Relaxed crystal structures

BaGa2As2O7 (R32), relaxed in r2SCAN+rVV10:
{"group": "R32", "cell": {"a": 5.341, "c": 24.836}, "sites": [["Ba", "3a", 0, 0, 0], ["Ga", "6c", 0, 0, 0.4292], ["As", "6c", 0, 0, 0.2299], ["O", "3b", 0, 0, 0.5], ["O", "18f", 0.0197, 0.597, 0.9339]]}

BaAs2O6 (P-31m), relaxed in r2SCAN+rVV10:
{"group": "P-31m", "cell": {"a": 4.886, "c": 5.836}, "sites": [["Ba", "1a", 0, 0, 0], ["As", "2d", "1/3", "2/3", 0.5], ["O", "6k", 0.387, 0, 0.3212]]}

Ga4As2O9 (P321), relaxed in r2SCAN+rVV10:
{"group": "P321", "cell": {"a": 4.914, "c": 8.581}, "sites": [["Ga", "2c", 0, 0, 0.1577], ["Ga", "2d", "1/3", "2/3", 0.1091], ["As", "2d", "1/3", "2/3", 0.6464], ["O", "3e", 0.3082, 0, 0], ["O", "6g", 0.0004, 0.6529, 0.2578]]}

GaO (P63/mmc), relaxed in r2SCAN+rVV10:
{"group": "P6_3/mmc", "cell": {"a": 3.054, "c": 13.055}, "sites": [["Ga", "4e", 0, 0, 0.1553], ["O", "4f", "1/3", "2/3", 0.6004]]}

GaAsO3 (R-3), relaxed in r2SCAN:
{"group": "R-3", "cell": {"a": 4.892, "c": 20.042}, "sites": [["Ga", "6c", 0, 0, 0.3332], ["As", "6c", 0, 0, 0.0952], ["O", "18f", 0.3299, -0.0003, 0.0545]]}

GaAsO3 (Pnma), relaxed in r2SCAN+rVV10:
{"group": "Pnma", "cell": {"a": 5.7, "b": 7.419, "c": 4.965}, "sites": [["Ga", "4b", 0, 0, 0.5], ["As", "4c", 0.0039, 0.25, 0.9819], ["O", "4c", 0.0476, 0.25, 0.3464], ["O", "8d", 0.1909, 0.0648, 0.8588]]}

GaAsO3 (P-1), relaxed in r2SCAN+rVV10:
{"group": "P-1", "cell": {"a": 5.03, "b": 4.824, "c": 6.972, "alpha": 93.86, "beta": 74.26, "gamma": 112.32}, "sites": [["Ga", "2i", 0.7285, 0.7922, 0.1208], ["As", "2i", 0.3353, 0.1647, 0.326], ["O", "2i", 0.1088, 0.0557, 0.1447], ["O", "2i", 0.4276, 0.8491, 0.3085], ["O", "2i", 0.6493, 0.3929, 0.1416]]}
